Relaxed structures from a DFT study of these cases:
- (cyclopentadienyl)tris(dimethylamido)hafnium adsorbed on a full inhibitor layer of ethanethiol (bound by EtSH → C2H5S* + ½ H2; 6.1 per nm²) on bare Cu(111)
- the reaction [C2H5S]* + HfCp(NMe2)3 → NMe2* + [C2H5S]Hf(C5H5)(NMe2)2 (HfCp(NMe2)3 = (cyclopentadienyl)tris(dimethylamido)hafnium) at a full inhibitor layer of ethanethiol (bound by EtSH → C2H5S* + ½ H2; 6.1 per nm²) on bare Cu(111)
- (cyclopentadienyl)tris(dimethylamido)hafnium adsorbed on a full inhibitor layer of ethanethiol (bound by EtSH → C2H5S* + ½ H2; 6.1 per nm²), less one molecule per cell, on bare Cu(111)
- the reaction HfCp(NMe2)3 → C11H22HfN3* + H* (by C-H scission; HfCp(NMe2)3 = (cyclopentadienyl)tris(dimethylamido)hafnium) at a full inhibitor layer of ethanethiol (bound by EtSH → C2H5S* + ½ H2; 6.1 per nm²), less one molecule per cell, on bare Cu(111)
- the reaction [C2H5S]* + HfCp(NMe2)3 → NMe2* + [C2H5S]Hf(C5H5)(NMe2)2 (HfCp(NMe2)3 = (cyclopentadienyl)tris(dimethylamido)hafnium) at a full inhibitor layer of ethanethiol (bound by EtSH → C2H5S* + ½ H2; 6.1 per nm²), less one molecule per cell, on bare Cu(111)
- the reaction HfCp(NMe2)3 → Hf(C5H5)(NMe2)2* + NMe2* (HfCp(NMe2)3 = (cyclopentadienyl)tris(dimethylamido)hafnium) at a full inhibitor layer of ethanethiol (bound by EtSH → C2H5S* + ½ H2; 6.1 per nm²), less one molecule per cell, on bare Cu(111)

They can include metastable forms and reference structures, such as a clean host or a free molecule. Learned potentials proposed many of the starting structures, and made any amorphous part.

A slab (C29Cu108H68HfN3S9), relaxed in r2SCAN+rVV10 with the first 54 atoms held:
218
Lattice="13.0813 0 0 -6.5407 11.3288 0 0 0 32.5" pbc="T T F"
Cu 2.907 0 6
Cu 7.267 0 6
Cu 11.628 0 6
Cu 0.727 1.259 6
Cu 5.087 1.259 6
Cu 9.448 1.259 6
Cu -1.454 2.518 6
Cu 2.907 2.518 6
Cu 7.267 2.518 6
Cu 0.727 3.776 6
Cu 5.087 3.776 6
Cu 9.448 3.776 6
Cu -1.454 5.035 6
Cu 2.907 5.035 6
Cu 7.267 5.035 6
Cu -3.634 6.294 6
Cu 0.727 6.294 6
Cu 5.087 6.294 6
Cu -1.454 7.553 6
Cu 2.907 7.553 6
Cu 7.267 7.553 6
Cu -3.634 8.811 6
Cu 0.727 8.811 6
Cu 5.087 8.811 6
Cu -5.814 10.07 6
Cu -1.453 10.07 6
Cu 2.907 10.07 6
Cu 1.454 0 8.056
Cu 5.814 0 8.056
Cu 10.174 0 8.056
Cu -0.727 1.259 8.056
Cu 3.634 1.259 8.056
Cu 7.994 1.259 8.056
Cu 1.454 2.518 8.056
Cu 5.814 2.518 8.056
Cu 10.174 2.518 8.056
Cu -0.727 3.776 8.056
Cu 3.634 3.776 8.056
Cu 7.994 3.776 8.056
Cu -2.907 5.035 8.056
Cu 1.454 5.035 8.056
Cu 5.814 5.035 8.056
Cu -0.727 6.294 8.056
Cu 3.634 6.294 8.056
Cu 7.994 6.294 8.056
Cu -2.907 7.553 8.056
Cu 1.454 7.553 8.056
Cu 5.814 7.553 8.056
Cu -5.087 8.811 8.056
Cu -0.727 8.811 8.056
Cu 3.634 8.811 8.056
Cu -2.907 10.07 8.056
Cu 1.454 10.07 8.056
Cu 5.814 10.07 8.056
Cu 2.168 1.24 10.14
Cu 6.514 1.243 10.114
Cu 10.889 1.249 10.118
Cu 0.01 2.502 10.101
Cu 4.353 2.515 10.092
Cu 8.718 2.515 10.086
Cu -2.178 3.775 10.09
Cu 2.178 3.762 10.101
Cu 6.548 3.751 10.104
Cu -0.002 5.046 10.101
Cu 4.357 5.019 10.113
Cu 8.696 5.025 10.109
Cu -2.171 6.319 10.129
Cu 2.172 6.303 10.108
Cu 6.538 6.279 10.088
Cu 4.357 7.528 10.102
Cu 8.724 7.539 10.084
Cu -0.014 7.559 10.132
Cu -2.191 8.787 10.115
Cu 2.175 8.806 10.119
Cu 6.525 8.799 10.122
Cu -4.361 10.055 10.121
Cu -0.009 10.066 10.068
Cu 4.369 10.087 10.102
Cu -2.19 11.29 10.093
Cu 2.189 11.317 10.114
Cu 6.548 11.297 10.136
Cu 7.277 0 12.102
Cu 5.054 1.223 12.131
Cu 7.244 2.463 12.145
Cu -1.466 2.563 12.108
Cu 5.128 3.702 12.14
Cu 0.696 3.752 12.126
Cu 9.455 3.809 12.119
Cu 2.981 5.038 12.107
Cu -1.474 5.052 12.105
Cu 9.423 6.247 12.103
Cu 5.119 6.338 12.144
Cu 0.673 6.379 12.125
Cu 7.259 7.494 12.104
Cu -3.572 8.729 12.13
Cu 5.064 8.825 12.129
Cu 0.749 8.853 12.122
Cu -1.48 10.001 12.111
Cu 11.622 0.049 12.203
Cu 0.739 1.271 12.194
Cu 9.458 1.302 12.169
Cu 2.906 2.574 12.152
Cu 7.264 4.99 12.2
Cu 2.908 7.517 12.164
Cu 7.268 10.04 12.198
Cu 2.952 10.15 12.159
Cu -3.62 11.245 12.159
S 1.562 5.176 13.81
S 3.517 1.325 13.932
S -4.9 8.807 13.926
S -0.204 9.893 13.923
S 5.479 5.063 13.964
H -1.427 6.125 14.029
S 3.342 8.809 13.971
S -0.286 0.55 14.084
S 8.487 1.967 14.137
Cu 9.48 3.798 14.586
H -0.906 4.516 14.573
H 0.384 7.743 14.819
H 5.687 0.919 14.927
H 11.397 2.362 14.915
C -1.409 5.42 14.909
H 5.439 9.492 14.945
H 0.048 2.716 15.045
H 5.239 7.73 14.994
H 1.859 11.101 15.045
H 5.15 2.594 15.144
H 7.18 6.313 15.108
H -1.307 8.151 15.135
C 4.843 1.548 15.212
C -0.711 1.949 15.208
H 7.471 4.569 15.233
C -0.286 8.529 15.167
C 4.741 8.685 15.174
H -4.288 10.761 15.165
H 9.999 0.488 15.258
C 6.707 5.351 15.315
H 3.151 6.215 15.261
C 8.929 0.667 15.375
N -2.695 5.127 15.436
H -3.539 7.07 15.365
C -4.242 9.701 15.412
C 2.259 5.621 15.464
H -3.194 9.406 15.501
H -0.76 5.92 15.648
H 3.321 3.779 15.725
H 1.513 6.248 15.958
C -3.276 6.273 16.08
C 2.572 4.369 16.251
H 1.682 3.75 16.384
C 0.096 9.026 16.546
H 4.097 0.113 16.648
C 4.32 1.179 16.587
C -0.724 1.482 16.65
H 8.914 5.997 16.641
C 4.208 8.798 16.591
H 1.132 9.372 16.562
H 7.019 9.756 16.557
C 6.033 5.312 16.671
C -5.044 9.377 16.653
H 11.648 0.663 16.797
C 8.547 1.086 16.775
H 3.41 1.729 16.835
H 5.251 6.07 16.752
H -2.56 6.715 16.797
H 3.468 8.023 16.805
H 7.994 8.303 16.846
H 3.734 9.769 16.752
H 7.468 1.238 16.851
H 5.577 4.336 16.853
H -0.545 9.852 16.863
H 0.264 1.123 16.951
H 9.044 2.013 17.072
H 2.96 4.63 17.242
H 5.075 1.41 17.346
H -1.017 2.305 17.31
H -0.005 8.215 17.276
H 5.028 8.695 17.309
H -0.299 4.616 17.434
H 8.826 0.304 17.49
H 6.775 5.49 17.457
H -4.585 9.859 17.523
H -1.426 5.542 18.398
C -0.487 4.974 18.456
H 1.034 2.774 18.64
H 6.94 2.947 18.622
H 0.32 5.675 18.729
S 8.959 4.155 18.863
H 10.71 1.642 19.218
N -0.601 3.876 19.393
C 7.604 3.078 19.479
C 0.644 3.175 19.586
H 8.015 2.097 19.725
H 1.424 3.836 20
H 9.826 0.482 20.216
H 11.603 0.504 20.239
C 10.707 1.139 20.192
H 0.507 2.34 20.276
H 6.453 4.649 20.415
Hf -2.283 3.966 20.516
H -2.19 7.091 20.558
C 6.841 3.657 20.655
H 5.997 3.012 20.916
N 10.675 2.106 21.286
C -2.225 6.321 21.315
H 7.483 3.747 21.533
H 8.669 6.06 21.634
H -0.073 5.858 21.667
C -1.111 5.674 21.902
C 9.678 5.781 21.891
H 9.723 0.806 22.643
C 10.619 1.438 22.563
H 11.489 0.781 22.709
C -1.6 4.716 22.817
C 10.063 4.79 22.814
H 10.598 2.158 23.379
H -0.999 4.044 23.41
H 9.395 4.179 23.403

A slab (C18Cu108H46NS8), relaxed in r2SCAN+rVV10 with the first 54 atoms held:
181
Lattice="13.0813 0 0 -6.5407 11.3288 0 0 0 32.5" pbc="T T F"
Cu 2.907 0 6
Cu 7.267 0 6
Cu 11.628 0 6
Cu 0.727 1.259 6
Cu 5.087 1.259 6
Cu 9.448 1.259 6
Cu -1.454 2.518 6
Cu 2.907 2.518 6
Cu 7.267 2.518 6
Cu 0.727 3.776 6
Cu 5.087 3.776 6
Cu 9.448 3.776 6
Cu -1.454 5.035 6
Cu 2.907 5.035 6
Cu 7.267 5.035 6
Cu -3.634 6.294 6
Cu 0.727 6.294 6
Cu 5.087 6.294 6
Cu -1.454 7.553 6
Cu 2.907 7.553 6
Cu 7.267 7.553 6
Cu -3.634 8.811 6
Cu 0.727 8.811 6
Cu 5.087 8.811 6
Cu -5.814 10.07 6
Cu -1.453 10.07 6
Cu 2.907 10.07 6
Cu 1.454 0 8.056
Cu 5.814 0 8.056
Cu 10.174 0 8.056
Cu -0.727 1.259 8.056
Cu 3.634 1.259 8.056
Cu 7.994 1.259 8.056
Cu 1.454 2.518 8.056
Cu 5.814 2.518 8.056
Cu 10.174 2.518 8.056
Cu -0.727 3.776 8.056
Cu 3.634 3.776 8.056
Cu 7.994 3.776 8.056
Cu -2.907 5.035 8.056
Cu 1.454 5.035 8.056
Cu 5.814 5.035 8.056
Cu -0.727 6.294 8.056
Cu 3.634 6.294 8.056
Cu 7.994 6.294 8.056
Cu -2.907 7.553 8.056
Cu 1.454 7.553 8.056
Cu 5.814 7.553 8.056
Cu -5.087 8.811 8.056
Cu -0.727 8.811 8.056
Cu 3.634 8.811 8.056
Cu -2.907 10.07 8.056
Cu 1.454 10.07 8.056
Cu 5.814 10.07 8.056
Cu 2.17 1.234 10.122
Cu 6.53 1.247 10.132
Cu 10.872 1.238 10.108
Cu 0.001 2.491 10.105
Cu 4.358 2.516 10.103
Cu 8.719 2.501 10.074
Cu 2.181 3.742 10.111
Cu 6.538 3.77 10.078
Cu 10.902 3.766 10.071
Cu 0.003 5.033 10.087
Cu 4.342 5.024 10.121
Cu 8.719 5.051 10.105
Cu -2.163 6.315 10.128
Cu 2.169 6.285 10.105
Cu 6.537 6.303 10.109
Cu 4.352 7.518 10.103
Cu 8.722 7.536 10.081
Cu -0.018 7.557 10.12
Cu -2.181 8.792 10.117
Cu 2.165 8.795 10.137
Cu 6.52 8.796 10.121
Cu -4.344 10.054 10.122
Cu 0.002 10.073 10.121
Cu 4.351 10.069 10.094
Cu -2.173 11.288 10.107
Cu 2.176 11.308 10.126
Cu 6.529 11.301 10.079
Cu 11.575 0.033 12.146
Cu 5.079 1.235 12.124
Cu 11.571 2.531 12.117
Cu 7.282 2.559 12.107
Cu 0.682 3.684 12.125
Cu 9.444 3.807 12.089
Cu -1.459 5.004 12.068
Cu 2.93 4.987 12.133
Cu 7.291 5.027 12.124
Cu -3.582 6.264 12.143
Cu 0.648 6.355 12.099
Cu 2.9 7.455 12.148
Cu -3.615 8.756 12.128
Cu 5.073 8.806 12.132
Cu -5.809 10.06 12.11
Cu 7.274 0.022 12.186
Cu 0.702 1.225 12.153
Cu 9.444 1.284 12.192
Cu 2.912 2.503 12.175
Cu 5.128 3.715 12.152
Cu 5.132 6.293 12.17
Cu 7.249 7.577 12.174
Cu 0.746 8.815 12.164
Cu -1.463 10.006 12.168
Cu 2.921 10.097 12.161
Cu -3.595 11.231 12.172
S 1.414 5.133 13.797
S 12.893 0.084 13.949
S 8.681 7.6 13.945
S 3.584 8.657 13.925
S 3.228 1.206 14.004
S 5.151 4.957 14.01
S -0.37 9.393 14.026
S 8.144 0.966 14.154
Cu 9.318 2.78 14.262
H -0.992 3.832 14.445
H -1.794 5.406 14.421
H -0.246 7.081 14.632
H -1.913 7.633 14.636
H 5.452 0.611 14.77
C -0.901 7.893 14.945
H -4.923 9.746 14.908
H 0.514 2.123 15.028
H 5.085 2.327 15.039
H 7.078 3.922 15.036
C -1.621 4.497 15.038
H 7.206 5.687 15.049
H 5.33 7.414 15.002
H 5.662 9.16 15.033
C 4.694 1.31 15.124
H -3.212 9.362 15.101
C 6.531 4.849 15.232
C 4.901 8.396 15.209
C -4.224 8.964 15.204
H 3.435 11.17 15.245
C -0.21 1.354 15.3
H 11.868 1.787 15.31
H 3 6.109 15.281
N 10.245 3.848 15.421
C 2.06 5.589 15.468
H 1.885 10.34 15.481
C 2.386 11.308 15.512
H 2.92 3.652 15.82
H -1.036 4.826 15.915
H 1.338 6.287 15.897
H 9.211 5.575 16.109
C 2.249 4.354 16.319
C -0.805 8.141 16.438
C 4.274 0.97 16.541
H 1.299 3.849 16.504
C 9.565 4.588 16.452
H 1.151 0.292 16.597
C 0.14 0.703 16.622
C 5.954 4.88 16.636
C -4.508 8.445 16.597
C 4.33 8.492 16.61
H -2.649 11.277 16.596
H 7.576 8.002 16.654
H 0.217 8.396 16.729
H -1.451 8.966 16.748
C 8.756 0.686 16.84
H 9.282 1.643 16.844
H 5.334 4.002 16.829
H 8.706 4.03 16.828
H 5.333 5.766 16.786
H 3.536 7.761 16.774
H 3.92 9.483 16.806
H 3.496 1.643 16.905
H -3.783 7.689 16.902
H 5.985 11.223 16.863
H -1.108 7.246 16.99
H 7.701 0.866 17.057
H 5.135 1.045 17.212
H 2.688 4.629 17.283
H 10.244 4.772 17.302
H 5.122 8.306 17.343
H -4.462 9.269 17.316
H 0.09 1.443 17.426
H 6.756 4.903 17.378
H 9.166 0.069 17.646

A molecule (C11H22HfN2S), relaxed in r2SCAN+rVV10:
37
C11H22HfN2S
C 1.145 -1.203 -2.861
C -0.221 -1.767 -2.517
S -1.446 -0.501 -1.984
H 1.071 -0.448 -3.645
H 1.607 -0.738 -1.988
H 1.807 -1.999 -3.215
H -0.667 -2.251 -3.388
H -0.144 -2.511 -1.724
Hf -0.581 0.267 0.175
C -1.898 2.283 0.947
C -2.812 1.474 0.235
C -3.005 0.275 0.969
C -2.191 0.331 2.117
C -1.495 1.57 2.099
H -1.536 3.254 0.644
H -3.285 1.721 -0.703
H -3.638 -0.546 0.671
H -2.099 -0.432 2.875
H -0.796 1.914 2.848
C -0.479 -2.549 1.381
N 0.293 -1.417 0.906
C 1.714 -1.665 1.054
H -0.322 -2.734 2.454
H -1.547 -2.393 1.215
H -0.197 -3.469 0.848
H 2.018 -2.561 0.492
H 2.295 -0.823 0.677
H 1.99 -1.835 2.105
C 1.788 1.912 0.871
N 1.001 1.455 -0.257
C 1.33 2.175 -1.468
H 2.862 1.753 0.7
H 1.64 2.985 1.073
H 1.528 1.363 1.783
H 0.704 1.834 -2.292
H 2.382 2.019 -1.748
H 1.183 3.258 -1.347

A slab (C27Cu108H63HfN3S8), relaxed in r2SCAN+rVV10 with the first 54 atoms held:
210
Lattice="13.0813 0 0 -6.5407 11.3288 0 0 0 30" pbc="T T F"
Cu 2.907 0 6
Cu 7.267 0 6
Cu 11.628 0 6
Cu 0.727 1.259 6
Cu 5.087 1.259 6
Cu 9.448 1.259 6
Cu -1.454 2.518 6
Cu 2.907 2.518 6
Cu 7.267 2.518 6
Cu 0.727 3.776 6
Cu 5.087 3.776 6
Cu 9.448 3.776 6
Cu -1.454 5.035 6
Cu 2.907 5.035 6
Cu 7.267 5.035 6
Cu -3.634 6.294 6
Cu 0.727 6.294 6
Cu 5.087 6.294 6
Cu -1.454 7.553 6
Cu 2.907 7.553 6
Cu 7.267 7.553 6
Cu -3.634 8.811 6
Cu 0.727 8.811 6
Cu 5.087 8.811 6
Cu -5.814 10.07 6
Cu -1.453 10.07 6
Cu 2.907 10.07 6
Cu 1.454 0 8.056
Cu 5.814 0 8.056
Cu 10.174 0 8.056
Cu -0.727 1.259 8.056
Cu 3.634 1.259 8.056
Cu 7.994 1.259 8.056
Cu 1.454 2.518 8.056
Cu 5.814 2.518 8.056
Cu 10.174 2.518 8.056
Cu -0.727 3.776 8.056
Cu 3.634 3.776 8.056
Cu 7.994 3.776 8.056
Cu -2.907 5.035 8.056
Cu 1.454 5.035 8.056
Cu 5.814 5.035 8.056
Cu -0.727 6.294 8.056
Cu 3.634 6.294 8.056
Cu 7.994 6.294 8.056
Cu -2.907 7.553 8.056
Cu 1.454 7.553 8.056
Cu 5.814 7.553 8.056
Cu -5.087 8.811 8.056
Cu -0.727 8.811 8.056
Cu 3.634 8.811 8.056
Cu -2.907 10.07 8.056
Cu 1.454 10.07 8.056
Cu 5.814 10.07 8.056
Cu 2.175 1.244 10.114
Cu 6.52 1.239 10.115
Cu 10.89 1.25 10.133
Cu -0.004 2.533 10.11
Cu 4.356 2.528 10.107
Cu 8.716 2.498 10.081
Cu 2.166 3.745 10.104
Cu 10.911 3.743 10.111
Cu 6.52 3.755 10.084
Cu -0.005 5.029 10.106
Cu 4.352 5.029 10.1
Cu 8.7 5.021 10.076
Cu -2.171 6.302 10.107
Cu 2.157 6.304 10.109
Cu 6.526 6.295 10.096
Cu -0.002 7.535 10.13
Cu 4.36 7.527 10.105
Cu 8.715 7.538 10.071
Cu -2.191 8.799 10.131
Cu 2.175 8.812 10.133
Cu 6.522 8.797 10.132
Cu -4.36 10.057 10.094
Cu 0.008 10.072 10.113
Cu 4.365 10.077 10.109
Cu -2.182 11.315 10.082
Cu 2.183 11.316 10.121
Cu 6.54 11.306 10.094
Cu 0.728 1.272 12.092
Cu 5.076 1.266 12.132
Cu 7.242 2.553 12.092
Cu 9.442 3.784 12.098
Cu -1.495 5.022 12.116
Cu 2.905 5.016 12.065
Cu 7.285 5.005 12.094
Cu 9.444 6.237 12.098
Cu 2.909 7.459 12.147
Cu 7.285 7.461 12.132
Cu -3.657 8.755 12.144
Cu -5.817 10.107 12.145
Cu -1.482 10.11 12.108
Cu -3.646 11.258 12.126
Cu 9.47 1.291 12.168
Cu -1.438 2.569 12.218
Cu 2.903 2.561 12.169
Cu 0.753 3.766 12.21
Cu 5.095 3.763 12.193
Cu 0.706 6.281 12.209
Cu 5.115 6.289 12.192
Cu -1.505 7.481 12.216
Cu 0.754 8.798 12.156
Cu 5.077 8.796 12.151
Cu 2.924 10.131 12.156
Cu 0.711 11.309 12.188
Cu 5.125 11.311 12.169
S 3.571 1.187 13.9
S 8.05 1.204 13.93
S -0.705 8.815 13.887
S 3.466 8.77 13.906
S 7.84 8.813 13.904
S 11.846 1.215 14.043
S 0.545 5.014 14.096
S 5.349 5.015 14.073
H 2.815 5.773 14.544
H 7.478 4.053 14.688
H 7.529 5.827 14.711
H 0.822 0.237 14.828
H 0.924 2.004 14.783
C 6.945 4.952 15.007
H 5.498 0.395 15.081
C 0.297 1.162 15.077
H 5.38 7.929 15.093
H -3.558 10.047 15.065
H 5.312 2.152 15.227
H 2.861 3.381 15.202
C 2.02 5.353 15.162
H -3.257 8.31 15.164
C 4.789 1.195 15.296
H 9.515 3.8 15.289
H -1.808 3.872 15.298
C 4.675 8.733 15.31
C -4.022 9.079 15.266
H 5.208 9.686 15.268
H 1.688 10.601 15.342
C 8.591 0.294 15.45
H 9.683 0.282 15.414
H 1.126 8.412 15.386
C 0.047 8.285 15.498
H -2.003 6.183 15.593
H -0.173 7.22 15.573
H 1.694 6.137 15.848
H 9.327 6.197 15.817
C 10.397 3.745 15.948
C 2.484 4.125 15.905
C -2.798 6.066 16.345
H 10.437 2.742 16.364
H 1.673 3.68 16.486
C 6.691 4.935 16.502
C 4.092 1.011 16.63
C -0.049 1.229 16.552
H 3.299 4.39 16.587
H 3.453 7.555 16.65
C 3.967 8.519 16.632
C -4.723 9.032 16.607
H -0.288 10.132 16.579
H 3.589 0.045 16.686
H 6.977 0.977 16.723
C 8.066 0.972 16.698
H -1.598 8.959 16.734
C -0.515 9.069 16.664
H -5.5 9.796 16.674
H 12.329 0.44 16.834
H 3.352 1.792 16.803
H 8.405 2.007 16.755
H -0.491 2.193 16.812
H 6.1 4.062 16.792
H 6.153 5.83 16.825
H 7.9 8.056 16.781
H 3.233 9.303 16.828
N -2.715 4.758 16.98
H 7.65 4.895 17.032
H 0.86 1.1 17.149
H -2.708 6.874 17.077
H -0.045 5.373 17.233
H 4.823 1.054 17.443
H 4.698 8.527 17.446
H -4.003 9.208 17.411
H 8.421 0.444 17.589
H -0.08 8.703 17.6
H 0.838 6.643 18.113
H 10.495 1.764 18.175
C 0.343 5.663 18.212
H 1.127 4.943 18.495
Hf -2.578 4.876 19.01
C 10.345 2.328 19.082
H 8.144 2.702 19.086
N -0.724 5.705 19.184
H 7.319 7.084 19.247
H 7.496 5.351 19.526
H -3.893 8.546 19.479
C 9.105 2.816 19.568
N 9.299 6.439 19.595
H -2.263 7.886 19.703
C 7.875 6.33 19.827
H -0.674 2.476 19.905
C 11.353 2.689 20.002
C -3.311 7.755 19.976
H 0.226 7.103 20.45
C -0.233 6.103 20.487
C 9.352 3.485 20.786
H 0.529 5.408 20.876
H 7.612 6.483 20.887
C 10.742 3.412 21.052
H -3.409 7.931 21.06
H -1.047 6.154 21.216
H 8.618 3.981 21.402
H -1.835 3.839 21.905

A slab (C27Cu108H63HfN3S8), relaxed in r2SCAN+rVV10 with the first 54 atoms held:
210
Lattice="13.0813 0 0 -6.5407 11.3288 0 0 0 30" pbc="T T F"
Cu 2.907 0 6
Cu 7.267 0 6
Cu 11.628 0 6
Cu 0.727 1.259 6
Cu 5.087 1.259 6
Cu 9.448 1.259 6
Cu -1.454 2.518 6
Cu 2.907 2.518 6
Cu 7.267 2.518 6
Cu 0.727 3.776 6
Cu 5.087 3.776 6
Cu 9.448 3.776 6
Cu -1.454 5.035 6
Cu 2.907 5.035 6
Cu 7.267 5.035 6
Cu -3.634 6.294 6
Cu 0.727 6.294 6
Cu 5.087 6.294 6
Cu -1.454 7.553 6
Cu 2.907 7.553 6
Cu 7.267 7.553 6
Cu -3.634 8.811 6
Cu 0.727 8.811 6
Cu 5.087 8.811 6
Cu -5.814 10.07 6
Cu -1.453 10.07 6
Cu 2.907 10.07 6
Cu 1.454 0 8.056
Cu 5.814 0 8.056
Cu 10.174 0 8.056
Cu -0.727 1.259 8.056
Cu 3.634 1.259 8.056
Cu 7.994 1.259 8.056
Cu 1.454 2.518 8.056
Cu 5.814 2.518 8.056
Cu 10.174 2.518 8.056
Cu -0.727 3.776 8.056
Cu 3.634 3.776 8.056
Cu 7.994 3.776 8.056
Cu -2.907 5.035 8.056
Cu 1.454 5.035 8.056
Cu 5.814 5.035 8.056
Cu -0.727 6.294 8.056
Cu 3.634 6.294 8.056
Cu 7.994 6.294 8.056
Cu -2.907 7.553 8.056
Cu 1.454 7.553 8.056
Cu 5.814 7.553 8.056
Cu -5.087 8.811 8.056
Cu -0.727 8.811 8.056
Cu 3.634 8.811 8.056
Cu -2.907 10.07 8.056
Cu 1.454 10.07 8.056
Cu 5.814 10.07 8.056
Cu 2.176 1.239 10.131
Cu 6.526 1.251 10.132
Cu 10.893 1.256 10.129
Cu 0 2.514 10.133
Cu 4.362 2.52 10.1
Cu 8.717 2.509 10.07
Cu 2.157 3.744 10.103
Cu 10.912 3.745 10.111
Cu 6.532 3.751 10.096
Cu -0.007 5.017 10.095
Cu 4.355 5.019 10.096
Cu 8.7 5.026 10.078
Cu -2.171 6.308 10.108
Cu 2.163 6.302 10.087
Cu 6.523 6.29 10.076
Cu -0.011 7.523 10.102
Cu 4.362 7.523 10.098
Cu 8.717 7.551 10.081
Cu -2.194 8.802 10.138
Cu 2.177 8.809 10.104
Cu 6.52 8.814 10.107
Cu -4.36 10.062 10.122
Cu -0.005 10.079 10.1
Cu 4.356 10.067 10.079
Cu -6.529 11.309 10.113
Cu -2.175 11.298 10.112
Cu 2.184 11.32 10.1
Cu 2.904 5.035 12.049
Cu 5.087 1.251 12.143
Cu 9.44 1.298 12.146
Cu 2.912 2.597 12.139
Cu 7.289 2.577 12.134
Cu 9.447 3.811 12.099
Cu -1.502 5.033 12.107
Cu 7.281 5.042 12.103
Cu 9.435 6.269 12.094
Cu 2.9 7.483 12.132
Cu 7.232 7.506 12.078
Cu 0.731 8.783 12.076
Cu 5.064 8.8 12.131
Cu 2.903 10.118 12.137
Cu 5.068 11.288 12.098
Cu 0.758 1.256 12.158
Cu 11.593 2.565 12.232
Cu 0.715 3.785 12.213
Cu 5.118 3.756 12.185
Cu 0.726 6.299 12.164
Cu 5.096 6.298 12.179
Cu -1.455 7.495 12.225
Cu -3.63 8.767 12.172
Cu -1.416 10.057 12.195
Cu 7.247 10.058 12.194
Cu -3.616 11.251 12.152
Cu 0.726 11.273 12.157
S 7.923 1.205 13.919
S -0.65 1.266 13.928
S 3.499 1.3 13.888
S 3.511 8.805 13.899
S 5.392 5.042 14.047
S -5.036 8.827 13.951
S 0.547 5.114 14.069
S -1.332 8.807 14.08
H 7.677 5.738 14.529
H 2.687 4.205 14.741
H 2.717 5.973 14.688
H 0.818 7.942 14.761
H 0.799 9.713 14.76
H 7.365 4.054 14.992
C 2.138 5.108 15.018
C 6.964 5.07 15.021
H 3.069 11.238 15.038
H 5.402 2.173 15.072
H 5.488 8.072 15.053
C 0.241 8.822 15.052
H 5.263 9.825 15.18
H -5.003 10.873 15.2
H 5.237 0.418 15.277
C 9.119 0.851 15.29
C 4.7 1.369 15.299
H 9.864 1.645 15.262
H 1.225 1.83 15.319
C 4.762 8.857 15.263
H -3.472 9.986 15.335
C -4.558 9.896 15.389
C 0.148 1.947 15.459
H -0.083 3.014 15.451
H -3.488 6.349 15.65
H 9.313 3.883 15.857
H -1.753 6.127 15.867
H -2.019 3.783 16.031
C 6.68 5.531 16.437
C -2.697 6.264 16.414
H 6.263 6.54 16.443
C 1.883 5.162 16.508
C -0.053 8.81 16.54
C 8.382 0.784 16.611
C 3.978 1.602 16.61
H 3.452 2.56 16.604
C 10.128 3.916 16.598
H 3.559 7.701 16.636
C 4.072 8.664 16.598
H 1.114 11.3 16.618
H 12.963 0.187 16.697
C -0.352 1.253 16.707
H 6.986 9.188 16.744
C -5.011 9.298 16.702
H 3.251 0.813 16.813
H 11.649 1.361 16.816
H 7.848 1.716 16.808
H 1.289 6.038 16.781
H -0.549 7.886 16.834
H 3.336 9.45 16.781
H -0.696 9.646 16.829
H 1.35 4.274 16.853
H 5.966 4.867 16.932
H -2.651 7.215 16.946
H -4.564 8.319 16.88
H 2.836 5.212 17.045
H 7.611 5.544 17.014
H 0.883 8.887 17.103
H 10.013 3.061 17.267
N -2.938 5.162 17.33
H 9.088 0.616 17.431
H 4.701 1.618 17.432
H 4.805 8.69 17.411
H -4.711 9.962 17.52
H 0.122 1.696 17.589
H 7.64 3.411 18.207
H -0.461 4.384 18.262
H -2.713 9.036 18.731
C 7.972 3.699 19.192
H -1.577 7.749 19.179
C -0.18 4.591 19.296
H 0.705 5.248 19.28
Hf 9.871 5.384 19.342
C -2.474 8.284 19.499
H -5.058 8.869 19.532
H 9.616 2.252 19.619
H 6.669 5.441 19.645
N -3.584 7.365 19.709
H 0.135 3.644 19.766
C 9.015 3.095 19.931
C 7.465 4.778 19.95
N -1.282 5.208 19.995
C 8.356 8.086 20.229
H 7.512 7.422 20.406
H -2.228 8.829 20.424
C 9.143 3.793 21.158
C 8.186 4.832 21.169
H -4.481 8.589 21.178
C -0.937 5.522 21.364
H -0.082 6.215 21.413
H 9.86 3.578 21.936
H -0.66 4.625 21.942
H -1.775 6.004 21.877
H 8.046 5.554 21.959
